Relaxed structures: Pnma P2O5(100) on I-42d AgGaTe2(110)

3 cells of P2O5(100) on 2 of AgGaTe2(110), with [011] along [1-10]; the film is strained by +4.1% and −0.4% in the plane and −1.5% along its normal. The learned potential PET-MAD placed the film on the substrate, for up to three pairs of terminations. DFT then relaxed up to 6 Å on each side of the interface, with the rest of the substrate held and the rest of the film rigid, and the same atoms of each slab alone.

The interface (20 Ag, 20 Ga, 120 O, 48 P and 40 Te atoms), relaxed in r2SCAN+rVV10:
248
Lattice="5.319 7.1821 0 -9.6979 7.1821 0 0 0 56" pbc="T T F"
Te -1.161 6.201 7.17
Te -3.351 13.383 7.17
Te -3.732 2.854 7.781
Te -5.922 10.036 7.781
Ga -1.444 3.987 8.318
Ga -3.633 11.169 8.318
Ag -6.53 7.337 8.393
Ag 0.978 7.337 8.393
Ag -1.96 6.928 9.725
Ag -4.149 14.11 9.725
Te 0.125 2.63 9.892
Te -2.065 9.812 9.892
Ga 2.579 3.597 9.983
Ga 0.39 10.779 9.983
Te -4.708 6.217 10.091
Te 2.801 6.217 10.091
Te -5.873 9.812 12.116
Te 1.635 9.812 12.116
Ag -1.095 3.591 12.195
Ga -5.944 7.182 12.195
Ga 1.565 7.182 12.195
Ag -3.284 10.773 12.195
Te -8.439 6.348 12.274
Te -0.93 6.348 12.274
Te -4.684 6.348 14.35
Te 2.824 6.348 14.35
Ga 0 0 14.429
Ag -4.849 3.591 14.429
Ag 2.659 3.591 14.429
Ga -2.19 7.182 14.429
Te 0.07 2.63 14.508
Te -2.119 9.812 14.508
Te -1.024 6.221 16.584
Te -3.214 13.403 16.584
Te -3.59 2.757 16.742
Ga -1.095 3.591 16.663
Ag -5.944 7.182 16.663
Ag 1.565 7.182 16.663
Te -5.779 9.939 16.742
Ga -3.284 10.773 16.663
Te 0.165 2.757 18.819
Te -2.025 9.939 18.819
Ag 0 0 18.898
Ga -4.849 3.591 18.898
Ga 2.659 3.591 18.898
Ag -2.19 7.182 18.898
Te -4.778 6.221 18.977
Te 2.73 6.221 18.977
Ag -1.095 3.591 21.132
Ga -5.944 7.182 21.132
Ga 1.565 7.182 21.132
Te -5.873 9.812 21.053
Te 1.635 9.812 21.053
Ag -3.284 10.773 21.132
Te -8.439 6.348 21.211
Te -0.93 6.348 21.211
Ga 0.021 0.042 23.348
Ag 2.615 3.612 23.349
Te -4.678 6.342 23.329
Te 2.839 6.372 23.32
Ga -2.17 7.159 23.377
Te -2.123 9.788 23.405
Ag 0.465 10.762 23.379
Te 0.02 2.662 23.459
Te -3.144 13.411 25.445
Te -0.969 6.215 25.521
Ga -3.388 10.8 25.48
Ga -1.191 3.587 25.631
Te -5.8 9.71 25.573
Te 1.677 9.784 25.682
Ag -5.685 6.864 25.931
Ag 1.791 6.911 25.87
Ga 2.326 3.796 27.174
Ga -5.199 4.005 27.2
Ag 4.682 7.235 27.154
Ag -2.752 7.373 27.246
Te -2.204 10.095 27.672
Te 0.032 2.706 27.768
Te 2.603 5.994 28.332
Te -4.842 6.147 28.455
O -6.992 8.701 29.959
O 3.021 8.658 30.041
O -1.86 8.422 30.225
P -7.09 9.249 31.288
P -2.398 2.061 31.352
P -2.053 9.165 31.443
O 1.311 2.96 31.531
O -3.375 10.055 31.528
O -3.701 2.952 31.557
O -7.195 5.781 31.629
O -1.197 3.042 31.73
O -2.219 5.84 31.723
O 2.788 5.793 31.675
O -5.878 10.217 31.675
O -0.892 10.21 31.769
O -7.153 8.237 32.518
P 0.132 3.066 32.593
O 2.852 8.245 32.595
P -4.572 10.233 32.57
P 0.443 10.249 32.624
P -7.205 6.669 32.766
P 2.797 6.673 32.819
O -2.16 8.267 32.754
O -4.768 4.616 32.923
O 0.241 4.611 32.916
P -2.211 6.681 32.895
O -4.438 11.785 32.862
O 0.174 2.111 33.678
O -8.496 6.576 33.695
O -4.57 9.305 33.678
O 0.495 9.303 33.714
O -5.971 6.581 33.767
O -3.503 6.567 33.815
O 1.516 6.575 33.758
O 4.057 6.563 33.777
O -0.951 6.549 33.852
P -4.748 5.646 34.112
P 0.298 5.63 34.115
P -4.396 12.817 34.056
O -2.311 3.902 34.474
O 2.701 3.894 34.468
O -1.991 11.074 34.468
O -4.38 12.318 35.423
O -4.769 5.142 35.478
O 0.322 5.12 35.478
P -2.279 3.413 35.845
P -6.971 10.596 35.842
P -1.965 10.597 35.843
O -1.035 2.495 36.139
O -5.728 9.677 36.139
O -0.722 9.677 36.139
O 1.502 2.491 36.228
O -7.188 6.976 36.225
O -2.183 6.976 36.225
O 2.823 6.976 36.225
O -3.19 9.673 36.228
O 1.816 9.673 36.228
O -2.189 4.469 37.007
O 2.816 4.469 37.007
O -1.876 11.651 37.007
P 0.198 2.435 37.128
P -4.494 9.617 37.128
P 0.512 9.617 37.128
P -7.156 6.022 37.306
P -2.15 6.022 37.306
P 2.856 6.022 37.306
O 0.156 0.881 37.424
O -4.536 8.063 37.424
O 0.469 8.063 37.424
O 0.164 3.388 38.208
O -5.851 6.078 38.207
O -0.846 6.078 38.207
O 4.16 6.078 38.207
O -4.529 10.57 38.208
O 0.477 10.57 38.208
O -3.386 6.081 38.29
O 1.619 6.081 38.29
O -3.073 13.263 38.29
P -4.631 7.003 38.577
P 0.375 7.003 38.577
P -4.317 14.185 38.577
O -7.032 8.772 38.938
O -2.027 8.772 38.938
O 2.979 8.772 38.938
O 0.039 0.311 39.948
O -4.653 7.493 39.948
O 0.352 7.493 39.948
P -2.372 2.078 40.308
P -7.065 9.261 40.308
P -2.059 9.261 40.308
O -3.62 2.995 40.591
O 1.385 2.995 40.591
O -3.307 10.177 40.591
O -1.156 3.007 40.68
O -7.162 5.695 40.675
O -2.156 5.695 40.675
O 2.849 5.695 40.675
O -5.848 10.189 40.68
O -0.843 10.189 40.68
O -7.153 8.199 41.46
O -2.147 8.199 41.46
O 2.858 8.199 41.46
P 0.151 3.06 41.577
P -4.542 10.242 41.577
P 0.464 10.242 41.577
P -7.195 6.646 41.757
P -2.189 6.646 41.757
P 2.817 6.646 41.757
O -4.81 4.611 41.879
O 0.195 4.611 41.879
O -4.497 11.793 41.879
O 0.181 2.105 42.656
O -8.502 6.589 42.654
O -5.965 6.582 42.749
O -3.496 6.589 42.654
O -0.959 6.582 42.749
O 1.509 6.589 42.654
O 4.046 6.582 42.749
O -4.512 9.287 42.656
O 0.494 9.287 42.656
P -4.718 5.667 43.04
P 0.287 5.667 43.04
P -4.405 12.849 43.04
O -2.279 3.914 43.444
O 2.727 3.914 43.444
O -1.965 11.096 43.444
O -4.687 5.182 44.412
O 0.319 5.182 44.412
O -4.374 12.364 44.412
P -2.271 3.417 44.812
P -6.963 10.599 44.812
P -1.957 10.599 44.812
O -1.028 2.499 45.115
O -5.72 9.681 45.115
O -0.714 9.681 45.115
O 1.505 2.484 45.15
O -7.159 6.944 45.209
O -2.154 6.944 45.209
O 2.852 6.944 45.209
O -3.187 9.667 45.15
O 1.818 9.667 45.15
O -2.236 4.449 46.002
O 2.77 4.449 46.002
O -1.922 11.631 46.002
P 0.223 2.379 46.09
P -4.469 9.561 46.09
P 0.537 9.561 46.09
O 0.163 0.806 46.292
P -7.122 5.999 46.302
P -2.116 5.999 46.302
P 2.889 5.999 46.302
O -4.529 7.988 46.292
O 0.476 7.988 46.292
O -5.792 6.015 47.165
O -0.786 6.015 47.165
O 4.219 6.015 47.165
O 0.236 3.236 47.251
O -4.457 10.418 47.251
O 0.549 10.418 47.251
O -3.293 6.132 47.368
O 1.712 6.132 47.368
O -2.98 13.314 47.368
P -4.608 7.018 47.555
P 0.398 7.018 47.555
P -4.295 14.2 47.555
O -0.057 0.435 48.854
O -4.75 7.617 48.854
O 0.256 7.617 48.854

The strained slab of Pnma P2O5(100) alone (120 O and 48 P atoms), relaxed in r2SCAN+rVV10:
168
Lattice="5.319 7.1821 0 -9.6979 7.1821 0 0 0 32" pbc="T T F"
O -6.992 8.604 6.598
O -1.929 8.605 6.61
O 3.064 8.606 6.603
P -2.393 2.027 7.9
P -7.095 9.209 7.897
P -2.071 9.211 7.906
O -3.703 2.917 8.093
O 1.302 2.925 8.103
O -3.386 10.097 8.092
O -7.213 5.795 8.216
O -2.21 5.799 8.222
O 2.791 5.794 8.218
O -1.205 3.025 8.29
O -5.893 10.197 8.273
O -0.888 10.213 8.294
P -4.572 10.224 9.147
P 0.118 3.047 9.159
O -7.164 8.235 9.16
O -2.154 8.239 9.168
O 2.847 8.235 9.162
P 0.439 10.23 9.157
P -7.215 6.662 9.369
P -2.208 6.666 9.375
P 2.794 6.662 9.371
O -4.76 4.596 9.463
O 0.236 4.596 9.466
O -4.457 11.773 9.455
O -4.538 9.282 10.244
O 0.156 2.101 10.252
O 4.044 6.549 10.345
O -8.503 6.554 10.299
O -5.967 6.551 10.347
O -3.496 6.562 10.306
O 1.509 6.558 10.305
O 0.476 9.286 10.251
O -0.961 6.553 10.353
P -4.725 5.63 10.65
P -4.414 12.805 10.644
P 0.279 5.628 10.653
O -2.307 3.879 11.035
O 2.697 3.877 11.034
O -1.993 11.06 11.034
O -4.718 5.132 12.018
O 0.289 5.131 12.021
O -4.405 12.307 12.012
P -2.279 3.393 12.407
P -6.971 10.575 12.407
P -1.965 10.575 12.407
O -1.035 2.474 12.703
O -5.728 9.656 12.703
O -0.722 9.656 12.703
O 1.502 2.47 12.792
O -7.189 6.954 12.789
O -2.183 6.954 12.789
O 2.823 6.954 12.789
O -3.19 9.652 12.792
O 1.815 9.652 12.792
O -2.19 4.448 13.57
O 2.816 4.448 13.57
O -1.876 11.63 13.57
P 0.198 2.413 13.692
P -4.494 9.596 13.692
P 0.511 9.596 13.692
P -7.156 6.001 13.87
P -2.15 6.001 13.87
P 2.855 6.001 13.87
O 0.156 0.86 13.988
O -4.536 8.042 13.988
O 0.469 8.042 13.988
O 0.163 3.367 14.772
O -5.851 6.057 14.771
O -0.846 6.057 14.771
O 4.16 6.057 14.771
O -4.529 10.549 14.772
O 0.477 10.549 14.772
O -3.387 6.06 14.854
O 1.619 6.06 14.854
O -3.073 13.242 14.854
P -4.631 6.982 15.141
P 0.375 6.982 15.141
P -4.317 14.164 15.141
O -7.033 8.751 15.502
O -2.027 8.751 15.502
O 2.978 8.751 15.502
O 0.039 0.29 16.512
O -4.653 7.472 16.512
O 0.352 7.472 16.512
P -2.373 2.057 16.872
P -7.065 9.239 16.872
P -2.059 9.239 16.872
O -3.621 2.973 17.155
O -1.156 2.986 17.244
O 1.385 2.973 17.155
O -7.162 5.673 17.238
O -2.157 5.673 17.238
O 2.849 5.673 17.238
O -5.848 10.168 17.244
O -3.307 10.155 17.155
O -0.843 10.168 17.244
O -7.153 8.178 18.024
O -2.148 8.178 18.024
O 2.858 8.178 18.024
P 0.15 3.039 18.141
P -4.542 10.221 18.141
P 0.464 10.221 18.141
P -7.195 6.625 18.321
P -2.189 6.625 18.321
P 2.816 6.625 18.321
O -4.81 4.59 18.443
O 0.195 4.59 18.443
O -4.497 11.772 18.443
O 0.18 2.084 19.22
O -8.502 6.568 19.218
O -3.496 6.568 19.218
O 1.509 6.568 19.218
O -4.512 9.266 19.22
O 0.494 9.266 19.22
O -5.965 6.561 19.312
O -0.959 6.561 19.312
O 4.046 6.561 19.312
P -4.719 5.645 19.604
P 0.287 5.645 19.604
P -4.405 12.828 19.604
O -2.279 3.893 20.008
O 2.727 3.893 20.008
O -1.965 11.075 20.008
O -4.687 5.161 20.976
O 0.318 5.161 20.976
O -4.374 12.343 20.976
P -2.271 3.396 21.375
P -6.963 10.578 21.375
P -1.958 10.578 21.375
O -1.028 2.478 21.679
O 1.505 2.463 21.714
O -3.187 9.645 21.714
O 1.818 9.645 21.714
O -5.72 9.66 21.679
O -0.714 9.66 21.679
O -7.16 6.923 21.773
O -2.154 6.923 21.773
O 2.852 6.923 21.773
O -2.236 4.428 22.566
O 2.77 4.428 22.566
O -1.922 11.61 22.566
P 0.223 2.358 22.654
P -4.469 9.54 22.654
P 0.536 9.54 22.654
O 0.163 0.784 22.856
P -7.122 5.978 22.866
P -2.116 5.978 22.866
P 2.889 5.978 22.866
O -4.53 7.967 22.856
O 0.476 7.967 22.856
O -5.792 5.994 23.729
O -0.786 5.994 23.729
O 4.219 5.994 23.729
O 0.236 3.215 23.815
O -4.457 10.397 23.815
O 0.549 10.397 23.815
O -3.294 6.111 23.932
O 1.712 6.111 23.932
O -2.98 13.293 23.932
P -4.608 6.997 24.119
P 0.397 6.997 24.119
P -4.295 14.179 24.119
O -0.058 0.414 25.418
O -4.75 7.596 25.418
O 0.256 7.596 25.418
